Relaxed point defects in MgGeGa2P4 (I-42m)

Each is one defect in a periodic cell, named by the atoms that it adds and removes. Nearby atoms may have rearranged, and its site needn't be the most stable one. Unless it was free, the lattice is the bulk crystal's, which may come from another functional.

One P vacancy (Ga12Ge6Mg6P23, charge +3), relaxed in r2SCAN:
47
Lattice="2.7898 -8.3695 -5.4319 2.7898 8.3695 -5.4319 8.3695 -2.7898 5.4319" pbc="T T T"
Ga 5.601 -2.78 -8.23
Ga 8.654 -0.388 -7.807
Ga 5.218 3.075 -7.846
P 4.231 -4.24 -6.913
P 4.259 1.265 -6.853
P 6.867 -1.373 -6.787
Ge 5.837 -5.337 -5.792
Ge 5.605 0.028 -5.403
Ge 11.157 -0.013 -5.385
Mg 8.369 2.792 -5.418
Ge 5.59 5.595 -5.4
Mg 8.337 -2.862 -5.348
P 4.242 -1.307 -4.085
P 4.273 4.249 -4.059
P 6.776 -4.387 -3.989
P 12.46 -4.254 -4.024
P 9.817 -1.328 -4.025
P 6.937 1.322 -4.032
Ga 8.408 -5.649 -2.75
Ga 2.767 0.007 -2.79
Ga 5.66 2.837 -2.76
Ga 11.099 -2.817 -2.728
Ga 5.528 -2.74 -2.749
Ga 8.381 0 -2.693
P 4.153 1.44 -1.485
P 9.725 -9.635 -1.367
P 7.058 -7.047 -1.363
P 4.121 -4.092 -1.372
P 9.652 -4.143 -1.416
P 7.03 -1.485 -1.423
P 1.522 -1.43 -1.371
P 9.714 1.48 -1.396
P 7.053 4.136 -1.364
Mg 11.042 5.467 -0.106
Mg 11.175 -5.56 -0.046
Ge 8.337 -2.811 -0.035
Mg 5.61 0.017 -0.035
Mg 11.149 -0.009 -0.008
Ge 8.385 2.784 -0.021
P 9.676 -1.491 1.336
P 9.668 -6.973 1.369
P 7.038 -4.104 1.393
P 4.188 -1.476 1.378
P 7.065 1.455 1.352
Ga 8.374 -0.031 2.636
Ga 8.353 -5.512 2.745
Ga 5.635 -2.8 2.76

One P vacancy (Ga12Ge6Mg6P23, charge -3), loosely relaxed in r2SCAN:
47
Lattice="2.7898 -8.3695 -5.4319 2.7898 8.3695 -5.4319 8.3695 -2.7898 5.4319" pbc="T T T"
Ga 5.569 -2.74 -8.146
P 4.28 -4.232 -6.872
P 6.918 -1.35 -6.79
P 4.224 1.314 -6.777
Ge 5.296 -5.888 -5.427
Mg 8.27 -2.891 -5.39
Ge 5.559 -0.045 -5.448
Mg 2.801 2.802 -5.402
Mg 3.3 -7.847 -4.952
P 6.749 -4.435 -4.095
P 12.606 -4.102 -4.098
P 4.237 -1.372 -4.051
P 6.927 1.314 -4.084
P 9.81 -1.363 -4.046
P 4.286 4.293 -4.043
Ga 5.359 -8.31 -3.033
Ga 2.833 -5.814 -3.032
Ga 8.285 -5.619 -2.734
Ga 5.557 -2.887 -2.743
Ga 11.175 -2.804 -2.694
Ga 2.835 -0.004 -2.702
Ga 8.378 0.002 -2.731
Ga 5.619 2.79 -2.742
P 6.965 -7.14 -1.503
P 4.038 -4.202 -1.498
P 9.661 -4.152 -1.414
P 7.039 -1.498 -1.423
P 4.163 1.495 -1.444
P 9.701 1.5 -1.37
P 7.079 4.14 -1.384
P 9.826 -9.688 -1.251
P 1.476 -1.327 -1.247
Mg 5.591 -5.589 -0.095
Ge 8.33 -8.342 -0.01
Mg 11.127 -5.655 -0.015
Ge 2.865 -2.799 -0.017
Ge 8.379 -2.794 -0.007
Mg 5.575 0.007 -0.031
Ge 8.428 2.868 0.026
P 9.6 -7.013 1.442
P 7.044 -4.114 1.388
P 4.192 -1.506 1.415
P 9.679 -1.462 1.407
P 7.058 1.51 1.365
Ga 8.354 0.053 2.737
Ga 8.395 -5.49 2.78
Ga 5.667 -2.749 2.774

One P vacancy (Ga12Ge6Mg6P23, charge +1), loosely relaxed in r2SCAN:
47
Lattice="2.7898 -8.3695 -5.4319 2.7898 8.3695 -5.4319 8.3695 -2.7898 5.4319" pbc="T T T"
Ga 5.554 -2.834 -8.168
Ga 8.627 -0.316 -7.909
Ga 5.254 3.046 -7.908
P 4.258 -4.306 -6.849
P 6.873 -1.33 -6.834
P 4.236 1.285 -6.845
Ge 5.307 -5.864 -5.389
Mg 8.296 -2.889 -5.404
Ge 5.597 0.02 -5.407
Ge 11.151 -0.028 -5.429
Mg 8.35 2.776 -5.432
Ge 5.573 5.595 -5.409
Mg 3.053 -8.11 -5.323
P 6.747 -4.409 -4.107
P 12.593 -4.172 -4.081
P 4.247 -1.339 -4.091
P 9.809 -1.346 -4.062
P 6.906 1.334 -4.017
P 4.276 4.259 -4.033
Ga 8.349 -5.579 -2.813
Ga 5.588 -2.818 -2.794
Ga 11.137 -2.831 -2.775
Ga 2.825 0.003 -2.747
Ga 8.381 -0.002 -2.721
Ga 5.573 2.795 -2.679
P 9.665 -4.136 -1.453
P 9.755 -9.668 -1.359
P 7.065 -7.034 -1.402
P 4.111 -4.093 -1.395
P 7.045 -1.496 -1.442
P 4.086 1.468 -1.405
P 9.718 1.481 -1.404
P 7.071 4.138 -1.394
P 1.495 -1.403 -1.349
Mg 11.184 -5.581 -0.103
Mg 5.628 0.051 -0.086
Ge 8.379 -2.793 -0.044
Mg 11.143 0.007 0.021
Ge 8.435 2.845 -0.023
P 9.66 -6.974 1.343
P 4.215 -1.475 1.345
P 7.085 1.51 1.333
P 7.054 -4.111 1.357
P 9.682 -1.485 1.372
Ga 5.662 -2.804 2.749
Ga 8.368 0.032 2.675
Ga 8.36 -5.498 2.754

One P vacancy (Ga12Ge6Mg6P23, charge -1), loosely relaxed in r2SCAN:
47
Lattice="2.7898 -8.3695 -5.4319 2.7898 8.3695 -5.4319 8.3695 -2.7898 5.4319" pbc="T T T"
Ga 5.569 -2.749 -8.2
Ga 8.163 0.062 -8.101
Ga 5.641 2.56 -8.098
P 4.26 -4.221 -6.943
P 6.872 -1.381 -6.753
P 4.199 1.257 -6.741
Ge 5.307 -5.852 -5.577
Mg 8.3 -2.911 -5.374
Ge 5.541 -0.065 -5.384
Ge 11.15 -0.019 -5.418
Mg 2.791 2.825 -5.401
Mg 3.23 -7.904 -5.132
P 6.723 -4.448 -4.138
P 12.616 -4.096 -4.123
P 6.922 1.293 -4.065
P 4.294 4.299 -4.06
P 4.215 -1.402 -4.045
P 9.814 -1.369 -4.037
Ga 8.295 -5.605 -2.791
Ga 5.572 -2.892 -2.767
Ga 5.627 2.807 -2.764
Ga 11.161 -2.841 -2.723
Ga 2.821 -0.002 -2.746
Ga 8.373 -0.014 -2.714
P 4.156 1.496 -1.507
P 7.025 -7.071 -1.419
P 4.104 -4.154 -1.399
P 9.649 -4.169 -1.432
P 7.02 -1.512 -1.425
P 9.71 1.49 -1.394
P 7.074 4.153 -1.409
P 9.8 -9.66 -1.313
P 1.48 -1.344 -1.289
Mg 11.142 -5.656 -0.058
Mg 5.568 0.041 -0.072
Mg 5.608 -5.58 0.001
Ge 2.825 -2.754 -0.007
Ge 8.371 -2.804 -0.028
Ge 8.444 2.883 -0.017
P 7.062 1.526 1.313
P 9.749 -7.123 1.438
P 7.061 -4.101 1.415
P 9.68 -1.47 1.366
P 4.085 -1.361 1.415
Ga 8.349 0.057 2.663
Ga 8.433 -5.533 2.78
Ga 5.626 -2.71 2.769

One P vacancy (Ga12Ge6Mg6P23, charge +2, atomic moments summing to 0.5 μB), loosely relaxed in r2SCAN:
47
Lattice="2.7898 -8.3695 -5.4319 2.7898 8.3695 -5.4319 8.3695 -2.7898 5.4319" pbc="T T T"
Ga 5.587 -2.812 -8.198
Ga 5.227 3.065 -7.867
Ga 8.656 -0.362 -7.848
P 4.234 -4.253 -6.902
P 6.872 -1.35 -6.813
P 4.247 1.27 -6.846
Ge 5.529 -5.633 -5.569
Mg 2.844 -8.313 -5.432
Mg 8.318 -2.873 -5.386
Ge 5.601 0.019 -5.402
Ge 11.153 -0.018 -5.397
Mg 8.356 2.783 -5.423
Ge 5.588 5.6 -5.401
P 4.244 -1.334 -4.094
P 6.777 -4.383 -4.047
P 12.524 -4.221 -4.049
P 9.809 -1.34 -4.043
P 6.92 1.324 -4.02
P 4.281 4.253 -4.048
Ga 8.375 -5.607 -2.782
Ga 5.565 -2.782 -2.771
Ga 11.118 -2.826 -2.754
Ga 2.807 0.001 -2.772
Ga 8.383 -0.002 -2.704
Ga 5.62 2.822 -2.719
P 4.13 1.451 -1.463
P 9.736 -9.641 -1.364
P 7.065 -7.041 -1.376
P 4.115 -4.09 -1.38
P 9.656 -4.135 -1.437
P 7.041 -1.491 -1.432
P 1.516 -1.419 -1.364
P 9.718 1.479 -1.397
P 7.065 4.14 -1.381
Mg 11.169 -5.572 -0.081
Mg 5.622 0.039 -0.072
Ge 8.363 -2.797 -0.039
Mg 11.146 -0.004 0.013
Ge 8.409 2.815 -0.026
P 7.071 1.488 1.337
P 9.661 -6.968 1.364
P 7.047 -4.108 1.37
P 4.214 -1.472 1.361
P 9.677 -1.489 1.361
Ga 8.366 0.012 2.652
Ga 8.35 -5.5 2.754
Ga 5.658 -2.803 2.753

One P vacancy (Ga12Ge6Mg6P23, charge -2, atomic moments summing to 0.5 μB), loosely relaxed in r2SCAN:
47
Lattice="2.7898 -8.3695 -5.4319 2.7898 8.3695 -5.4319 8.3695 -2.7898 5.4319" pbc="T T T"
Ga 8.144 0.045 -8.288
Ga 5.614 2.542 -8.294
Ga 5.569 -2.742 -8.169
P 4.271 -4.227 -6.907
P 6.897 -1.367 -6.766
P 4.204 1.291 -6.753
Ge 5.317 -5.864 -5.518
Mg 8.292 -2.898 -5.378
Ge 5.55 -0.05 -5.417
Ge 11.132 0.01 -5.437
Mg 2.792 2.815 -5.391
Mg 3.286 -7.858 -5.005
P 6.738 -4.438 -4.122
P 12.611 -4.098 -4.106
P 4.227 -1.387 -4.051
P 6.927 1.303 -4.075
P 9.817 -1.362 -4.043
P 4.293 4.299 -4.049
Ga 8.286 -5.61 -2.765
Ga 5.56 -2.892 -2.758
Ga 5.628 2.8 -2.755
Ga 11.168 -2.821 -2.704
Ga 2.827 -0.008 -2.723
Ga 8.377 -0.009 -2.723
P 6.987 -7.109 -1.472
P 4.062 -4.189 -1.46
P 4.166 1.493 -1.481
P 9.653 -4.161 -1.424
P 7.029 -1.508 -1.425
P 9.707 1.494 -1.38
P 7.079 4.146 -1.394
P 9.819 -9.676 -1.273
P 1.476 -1.331 -1.26
Mg 5.596 -5.586 -0.055
Mg 5.576 0.022 -0.052
Mg 11.135 -5.652 -0.04
Ge 2.848 -2.781 -0.019
Ge 8.375 -2.799 -0.017
Ge 8.439 2.875 0.008
P 7.059 1.52 1.341
P 9.664 -7.055 1.433
P 7.049 -4.109 1.399
P 9.676 -1.467 1.393
P 4.148 -1.443 1.411
Ga 8.349 0.055 2.703
Ga 8.411 -5.508 2.78
Ga 5.651 -2.73 2.773

One Mg vacancy (Ga12Ge6Mg5P24, charge -2), relaxed in r2SCAN:
47
Lattice="2.7898 -8.3695 -5.4319 2.7898 8.3695 -5.4319 8.3695 -2.7898 5.4319" pbc="T T T"
Ga 5.532 -2.75 -8.212
P 4.27 -4.262 -6.833
P 6.9 -1.321 -6.849
P 4.262 1.323 -6.839
Mg 8.375 -2.785 -5.458
Ge 5.53 -5.621 -5.395
Ge 5.574 -0.012 -5.443
Mg 2.792 2.787 -5.433
P 4.128 -7.034 -4.197
P 12.608 -4.138 -4.183
P 6.905 -4.257 -4.055
P 9.855 -1.322 -4.058
P 4.266 4.267 -4.05
P 4.244 -1.324 -4.028
P 6.898 1.32 -4.037
Ga 5.53 -8.319 -2.789
Ga 2.838 -5.635 -2.795
Ga 11.218 -2.838 -2.781
Ga 8.365 -5.593 -2.721
Ga 5.575 -2.807 -2.715
Ga 2.732 -0.05 -2.653
Ga 8.392 -0.004 -2.724
Ga 5.575 2.8 -2.705
P 7.034 -7.05 -1.399
P 4.106 -4.133 -1.401
P 9.702 -4.112 -1.406
P 7.052 -1.467 -1.388
P 4.097 1.471 -1.387
P 9.69 1.482 -1.383
P 7.075 4.107 -1.388
P 9.812 -9.81 -1.244
P 1.354 -1.349 -1.237
Ge 8.411 -8.398 -0.053
Mg 5.59 -5.57 0.007
Mg 11.156 -5.601 -0.003
Ge 2.765 -2.755 -0.047
Ge 8.38 -2.797 0.009
Mg 5.565 0 0.011
Ge 8.41 2.823 0.053
P 9.68 -7.051 1.403
P 7.056 -4.112 1.416
P 4.106 -1.478 1.403
P 9.693 -1.464 1.41
P 7.054 1.453 1.4
Ga 8.432 -5.534 2.78
Ga 5.633 -2.73 2.769
Ga 8.323 -0.05 2.788

One Mg vacancy (Ga12Ge6Mg5P24, charge -1, atomic moments summing to 0.5 μB), relaxed in r2SCAN:
47
Lattice="2.7898 -8.3695 -5.4319 2.7898 8.3695 -5.4319 8.3695 -2.7898 5.4319" pbc="T T T"
Ga 5.56 -2.721 -8.241
P 4.298 -4.222 -6.839
P 6.897 -1.317 -6.849
P 4.264 1.32 -6.842
Mg 8.368 -2.788 -5.453
Ge 5.547 -5.606 -5.399
Mg 2.791 -2.806 -5.429
Ge 5.57 -0.01 -5.44
Ge 11.163 -0.007 -5.381
Mg 2.801 2.79 -5.442
P 4.113 -7.006 -4.224
P 12.581 -4.104 -4.209
P 4.268 4.272 -4.06
P 6.914 -4.264 -4.044
P 4.253 -1.331 -4.029
P 9.824 -1.332 -4.02
P 6.897 1.322 -4.044
Ga 5.512 -8.338 -2.798
Ga 2.843 -5.631 -2.777
Ga 11.206 -2.839 -2.76
Ga 8.38 -5.592 -2.713
Ga 5.578 -2.809 -2.715
Ga 2.752 -0.06 -2.654
Ga 8.366 0.009 -2.701
Ga 5.561 2.786 -2.716
Ga 8.382 5.542 -2.685
P 7.058 -7.088 -1.424
P 4.121 -4.137 -1.4
P 9.698 -4.116 -1.391
P 7.044 -1.471 -1.383
P 4.094 1.473 -1.386
P 9.69 1.482 -1.38
P 7.045 4.076 -1.372
P 9.709 -9.712 -1.338
P 1.369 -1.347 -1.239
Mg 5.6 -5.59 0
Ge 2.776 -2.766 -0.045
Ge 8.375 -2.794 0.01
Mg 5.565 -0.001 0.005
Ge 8.413 2.809 0.056
P 9.695 -7.038 1.428
P 7.071 -4.136 1.412
P 4.109 -1.475 1.405
P 9.716 -1.479 1.403
P 7.054 1.437 1.411
Ga 8.438 -5.537 2.798
Ga 8.42 -0.02 2.76

One Ga vacancy (Ga11Ge6Mg6P24, charge -3), relaxed in r2SCAN:
47
Lattice="2.7898 -8.3695 -5.4319 2.7898 8.3695 -5.4319 8.3695 -2.7898 5.4319" pbc="T T T"
Ga 5.584 -2.817 -8.154
P 4.389 1.342 -6.959
P 4.279 -4.271 -6.779
P 6.897 -1.336 -6.829
Mg 2.891 2.737 -5.565
Ge 5.485 -0.013 -5.48
Ge 5.583 -5.678 -5.388
Mg 8.368 -2.789 -5.436
Mg 2.838 -8.263 -5.322
Mg 2.731 -2.895 -5.307
P 9.85 -1.338 -4.051
P 6.906 1.297 -4.103
P 4.275 4.265 -4.09
P 6.906 -4.252 -4.039
P 12.476 -4.249 -4.03
P 4.273 -1.377 -4.013
P 4.209 -6.755 -3.922
Ga 5.508 -8.314 -2.792
Ga 8.384 0.004 -2.753
Ga 5.607 2.782 -2.777
Ga 8.331 -5.592 -2.691
Ga 2.797 -0.032 -2.719
Ga 5.542 -2.855 -2.619
Ga 11.187 -2.767 -2.62
P 3.957 -4.159 -1.524
P 6.986 -7.049 -1.395
P 9.696 -4.159 -1.358
P 7.081 -1.465 -1.395
P 1.427 -1.423 -1.356
P 4.156 1.465 -1.435
P 9.707 1.481 -1.413
P 7.063 4.114 -1.402
P 9.673 -9.658 -1.34
Mg 5.473 -5.501 -0.115
Ge 2.866 -2.785 -0.061
Ge 8.383 -2.794 0.012
Mg 5.585 -0.012 -0.006
Ge 8.387 2.776 0
Ge 8.369 -8.25 0.056
P 7.001 -4.098 1.369
P 4.1 -1.435 1.414
P 9.731 -1.437 1.373
P 7.046 1.462 1.407
P 9.711 -7.152 1.55
Ga 8.403 -5.575 2.635
Ga 5.59 -2.741 2.714
Ga 8.389 -0.007 2.749

One Ga vacancy (Ga11Ge6Mg6P24, charge -2, atomic moments summing to 0.5 μB), loosely relaxed in r2SCAN:
47
Lattice="2.7898 -8.3695 -5.4319 2.7898 8.3695 -5.4319 8.3695 -2.7898 5.4319" pbc="T T T"
Ga 5.595 -2.814 -8.156
P 4.337 1.366 -6.967
P 4.312 -4.297 -6.794
P 6.901 -1.327 -6.83
Ge 5.512 0.027 -5.505
Mg 2.867 2.731 -5.524
Ge 5.612 -5.688 -5.395
Mg 2.839 -2.853 -5.37
Mg 8.363 -2.791 -5.434
Ge 11.155 0.046 -5.379
Mg 2.839 -8.273 -5.295
P 6.914 1.317 -4.111
P 4.275 4.267 -4.088
P 6.914 -4.261 -4.033
P 12.475 -4.258 -4.02
P 9.847 -1.354 -4.028
P 4.293 -1.332 -4.033
P 4.239 -6.758 -3.925
Ga 5.522 -8.336 -2.788
Ga 8.371 0.001 -2.757
Ga 5.608 2.786 -2.778
Ga 8.336 -5.607 -2.691
Ga 2.801 -0.02 -2.728
Ga 11.138 2.82 -2.692
Ga 5.548 -2.846 -2.644
Ga 11.18 -2.796 -2.61
P 3.912 -4.134 -1.569
P 6.998 -7.059 -1.379
P 7.074 -1.475 -1.397
P 4.167 1.46 -1.444
P 9.68 1.459 -1.384
P 7.056 4.106 -1.391
P 9.694 -9.684 -1.34
P 9.683 -4.178 -1.346
P 1.435 -1.403 -1.349
Mg 5.456 -5.508 -0.148
Ge 2.852 -2.772 -0.045
Ge 8.378 -2.804 0.016
Mg 5.587 -0.013 -0.009
Ge 8.375 2.778 0.018
P 6.991 -4.122 1.356
P 4.121 -1.448 1.416
P 9.707 -1.45 1.386
P 7.042 1.455 1.411
P 9.682 -7.017 1.468
Ga 5.586 -2.766 2.73
Ga 8.387 -0.002 2.75

One Ge vacancy (Ga12Ge5Mg6P24, charge -4), loosely relaxed in r2SCAN:
47
Lattice="2.7898 -8.3695 -5.4319 2.7898 8.3695 -5.4319 8.3695 -2.7898 5.4319" pbc="T T T"
Mg 5.56 0.009 -10.802
Ga 5.741 -2.73 -8.125
Ga 8.316 -0.131 -8.12
Ga 5.431 2.737 -8.108
P 4.302 -4.213 -6.832
P 6.805 -1.207 -6.777
P 4.349 1.218 -6.777
Mg 8.263 -2.701 -5.522
Mg 2.883 2.686 -5.503
Ge 5.581 -5.594 -5.429
Mg 2.89 -2.674 -5.389
Ge 5.583 5.515 -5.436
Mg 8.28 2.674 -5.345
P 9.766 -1.29 -4.085
P 4.366 -1.213 -4.094
P 6.786 1.193 -4.099
P 4.257 -6.888 -4.01
P 6.873 -4.217 -4.035
P 12.466 -4.25 -3.983
P 4.285 4.185 -4.048
Ga 8.317 0.125 -2.774
Ga 5.715 2.723 -2.768
Ga 8.354 -5.545 -2.722
Ga 5.432 -2.747 -2.748
Ga 11.193 -2.617 -2.692
Ga 2.849 -0.14 -2.75
Ga 11.16 2.769 -2.697
Ga 8.37 5.561 -2.727
P 9.694 -9.675 -1.394
P 7.026 -7.05 -1.429
P 4.097 -4.193 -1.381
P 9.717 -4.076 -1.419
P 7.069 -1.487 -1.431
P 4.1 1.477 -1.42
P 1.435 -1.475 -1.331
P 9.727 1.444 -1.33
P 7.043 4.149 -1.339
Mg 5.6 0.004 -0.073
Ge 8.339 -8.342 -0.003
Ge 8.373 -2.782 -0.008
Ge 8.409 2.823 0.007
P 9.704 -6.981 1.322
P 4.156 -1.479 1.333
P 7.043 -4.144 1.375
P 9.722 -1.49 1.414
P 7.054 1.474 1.38
Ga 8.417 0.017 2.72

One Ge vacancy (Ga12Ge5Mg6P24, charge -3, atomic moments summing to 0.5 μB), relaxed in r2SCAN:
47
Lattice="2.7898 -8.3695 -5.4319 2.7898 8.3695 -5.4319 8.3695 -2.7898 5.4319" pbc="T T T"
Ga 5.653 -2.739 -8.177
Ga 8.313 -0.047 -8.163
Ga 5.516 2.733 -8.151
P 6.695 -1.109 -6.856
P 4.452 1.113 -6.851
P 4.278 -4.204 -6.837
Ge 5.61 -5.56 -5.468
Mg 8.2 -2.622 -5.485
Mg 2.956 2.618 -5.461
Mg 13.932 -2.769 -5.401
Ge 11.133 0.021 -5.434
Ge 5.576 5.525 -5.434
Mg 2.877 -2.697 -5.348
Mg 8.302 2.692 -5.324
P 4.282 -6.863 -4.074
P 9.779 -1.288 -4.056
P 4.361 -1.23 -4.075
P 6.815 1.216 -4.08
P 12.458 -4.262 -4.046
P 6.869 -4.199 -4.036
P 4.293 4.199 -4.027
Ga 8.356 -5.537 -2.729
Ga 5.433 -2.751 -2.725
Ga 11.187 -2.713 -2.731
Ga 2.851 -0.145 -2.736
Ga 8.321 0.125 -2.744
Ga 5.725 2.73 -2.748
Ga 11.153 2.765 -2.682
Ga 8.363 5.565 -2.708
P 9.693 -9.666 -1.402
P 7.029 -7.033 -1.418
P 4.103 -4.196 -1.36
P 9.716 -4.098 -1.398
P 7.067 -1.49 -1.416
P 4.113 1.479 -1.424
P 1.432 -1.479 -1.332
P 9.752 1.414 -1.308
P 7.014 4.176 -1.32
Mg 5.586 -0.005 -0.058
Ge 8.373 -2.784 0.001
Ge 8.379 2.794 -0.005
P 9.695 -7.013 1.362
P 7.047 -4.135 1.396
P 4.128 -1.477 1.364
P 9.736 -1.505 1.415
P 7.039 1.465 1.383
Ga 8.417 0.015 2.705

One interstitial P atom (Ga12Ge6Mg6P25, charge +1), loosely relaxed in r2SCAN:
49
Lattice="2.7898 -8.3695 -5.4319 2.7898 8.3695 -5.4319 8.3695 -2.7898 5.4319" pbc="T T T"
P 7.116 -0.269 -8.874
Ga 5.443 -2.81 -8.145
Ga 5.453 2.932 -8.015
P 6.707 -1.193 -6.889
P 4.181 -4.276 -6.821
P 4.157 1.405 -6.789
Mg 8.341 -2.666 -5.524
Ge 5.549 -5.546 -5.428
Ge 5.472 0.106 -5.385
Mg 8.325 2.794 -5.428
P 3.857 -6.644 -4.169
P 6.896 -4.195 -4.087
P 9.827 -1.248 -4.089
P 12.414 -4.215 -4.049
P 4.225 -1.297 -4.028
P 6.859 1.37 -4.014
P 4.248 4.338 -3.999
Ga 6.46 -8.533 -2.77
Ga 8.429 -5.472 -2.768
Ga 5.569 -2.763 -2.726
Ga 11.126 -2.717 -2.745
Ga 2.761 0.026 -2.719
Ga 8.383 0.048 -2.736
Ga 5.54 2.833 -2.69
Ga 8.504 5.405 -2.715
P 9.63 -9.665 -1.469
P 7.096 -1.467 -1.456
P 4.112 -4.075 -1.366
P 9.72 -4.055 -1.41
P 1.486 -1.429 -1.378
P 4.07 1.485 -1.37
P 9.666 1.526 -1.386
P 7.021 4.153 -1.391
P 7.17 -6.93 -1.342
Mg 5.686 0.056 -0.133
Mg 11.029 5.566 -0.119
Ge 8.446 -8.326 0.029
Mg 11.149 -5.536 -0.015
Ge 8.38 -2.772 -0.017
Ge 2.802 -2.738 0.024
Ge 8.323 2.825 0.002
Mg 11.11 0.097 0.051
P 4.508 -1.682 1.228
P 9.708 -6.971 1.419
P 7.135 -4.193 1.359
P 9.677 -1.447 1.388
P 7.031 1.491 1.377
Ga 8.401 -5.575 2.741
Ga 8.335 -0.009 2.686

One interstitial P atom (Ga12Ge6Mg6P25, charge +3), loosely relaxed in r2SCAN:
49
Lattice="2.7898 -8.3695 -5.4319 2.7898 8.3695 -5.4319 8.3695 -2.7898 5.4319" pbc="T T T"
Ga 5.625 -2.712 -8.193
Ga 5.557 2.756 -8.16
P 6.913 -1.295 -6.836
P 4.26 1.299 -6.836
P 4.332 -4.09 -6.735
Ge 5.559 -5.518 -5.386
Mg 8.325 -2.779 -5.433
Ge 5.582 0.005 -5.439
Ge 11.045 0.069 -5.389
Mg 2.899 2.83 -5.437
Mg 8.31 2.835 -5.381
P 4.199 -6.906 -4.107
P 12.396 -4.31 -4.06
P 9.815 -1.36 -4.053
P 4.354 4.372 -4.053
P 6.93 -4.266 -4.016
P 4.299 -1.326 -4.029
P 6.891 1.312 -4.029
Ga 2.796 -0.046 -2.768
Ga 5.545 2.772 -2.782
Ga 5.53 -8.276 -2.684
Ga 5.604 -2.8 -2.729
Ga 11.135 -2.792 -2.704
Ga 8.377 -0.015 -2.748
Ga 11.201 2.731 -2.698
Ga 8.302 -5.542 -2.603
Ga 8.315 5.197 -2.584
P 9.519 -9.566 -1.546
P 3.949 1.596 -1.497
P 4.135 -4.122 -1.445
P 9.678 -4.082 -1.355
P 7.069 -1.471 -1.394
P 1.479 -1.45 -1.417
P 9.717 1.4 -1.405
P 6.962 -6.983 -1.345
P 6.924 3.943 -1.266
Mg 5.539 0.204 -0.424
Ge 2.863 -2.765 -0.103
Mg 11.092 5.537 -0.075
Ge 8.36 -2.759 0.039
Ge 8.376 2.641 -0.02
Mg 11.116 -5.517 0.056
P 9.696 -7.07 1.38
P 7.093 -4.167 1.428
P 9.779 -1.465 1.361
P 4.184 -1.492 1.581
P 7.044 1.37 1.607
P 6.395 -0.865 1.715
Ga 8.729 0.025 2.826

One interstitial P atom (Ga12Ge6Mg6P25, charge -1), loosely relaxed in r2SCAN:
49
Lattice="2.7898 -8.3695 -5.4319 2.7898 8.3695 -5.4319 8.3695 -2.7898 5.4319" pbc="T T T"
Ga 5.609 -2.729 -8.222
Ga 5.494 2.844 -7.965
Ga 8.374 -0.191 -7.851
P 4.231 -4.146 -6.951
P 4.202 1.286 -6.679
P 6.898 -1.553 -6.625
Ge 5.817 -5.337 -5.778
Mg 2.802 -2.764 -5.437
Ge 5.615 -0.048 -5.401
Ge 11.214 -0.036 -5.396
Mg 8.488 -2.903 -5.315
Mg 2.788 2.809 -5.336
P 5.236 -7.321 -5.061
P 7.058 1.288 -4.157
P 12.519 -4.214 -4.124
P 4.326 4.33 -4.102
P 6.904 -4.241 -3.999
P 4.249 -1.307 -4.02
P 9.89 -1.341 -3.988
P 3.883 -7.293 -3.387
Ga 5.797 2.868 -2.957
Ga 8.365 -5.615 -2.74
Ga 11.212 -2.819 -2.692
Ga 5.58 -2.749 -2.711
Ga 8.388 -0.019 -2.689
Ga 2.789 0.078 -2.743
P 4.294 1.64 -1.748
P 1.479 -1.465 -1.463
P 9.743 -9.695 -1.366
P 7.124 -7.1 -1.364
P 4.126 -4.056 -1.357
P 9.667 -4.109 -1.397
P 9.742 1.446 -1.397
P 7.118 4.099 -1.417
P 6.967 -1.386 -1.336
Mg 5.653 -5.567 -0.108
Ge 8.332 -2.763 -0.019
Ge 2.825 -2.691 -0.015
Mg 0.106 0.046 -0.025
Mg 5.316 0.163 -0.001
Ge 8.403 2.762 -0.017
P 7.015 1.46 1.34
P 9.754 -7.074 1.393
P 7.073 -4.142 1.38
P 9.638 -1.443 1.389
P 4.143 -1.464 1.481
Ga 8.422 -5.617 2.679
Ga 5.65 -2.81 2.715
Ga 8.326 0.018 2.698

One interstitial P atom (Ga12Ge6Mg6P25, charge -3), loosely relaxed in r2SCAN:
49
Lattice="2.7898 -8.3695 -5.4319 2.7898 8.3695 -5.4319 8.3695 -2.7898 5.4319" pbc="T T T"
Ga 5.611 2.73 -8.138
Ga 8.371 -0.105 -8.04
Ga 5.738 -2.812 -7.887
P 4.433 -4.414 -6.674
P 4.3 1.344 -6.699
P 7.163 -1.508 -6.539
Ge 5.644 -0.105 -5.443
Ge 11.176 -0.126 -5.386
Ge 5.655 -5.728 -5.283
Mg 8.653 -3.316 -5.288
Mg 8.313 2.83 -5.277
P 4.217 -1.394 -4.096
P 4.174 4.371 -4.126
P 4.231 -7.071 -3.984
P 9.924 -1.526 -4.027
P 6.861 1.242 -4.03
P 6.886 -4.36 -3.838
P 12.616 -4.387 -3.643
P 10.276 -6.5 -3.051
Ga 5.46 2.812 -2.908
Ga 8.434 -0.1 -2.812
Ga 2.801 -0.001 -2.763
Ga 5.547 -2.773 -2.681
Ga 11.283 -2.854 -2.587
Ga 8.23 -5.647 -2.363
P 6.963 4.25 -1.928
P 9.768 1.42 -1.638
P 4.128 1.458 -1.456
P 1.47 -1.462 -1.449
P 7.022 -1.371 -1.366
P 9.682 -9.846 -1.312
P 4.111 -4.108 -1.347
P 9.626 -4.017 -1.277
P 6.915 -7.143 -1.144
Ge 8.847 3.379 -0.668
Mg 11.179 -5.639 -0.248
Ge 2.815 -2.699 -0.017
Ge 8.359 -2.671 0.021
Mg 11.103 0.104 -0.046
Mg 5.822 0.371 -0.015
Mg 11.018 5.313 0.107
P 6.984 2.549 0.427
P 4.188 -1.199 1.223
P 9.817 -7.116 1.28
P 7.115 -4.051 1.38
P 9.708 -1.39 1.414
Ga 5.568 -2.626 2.49
Ga 8.487 -5.65 2.579
Ga 8.443 -0.151 2.933
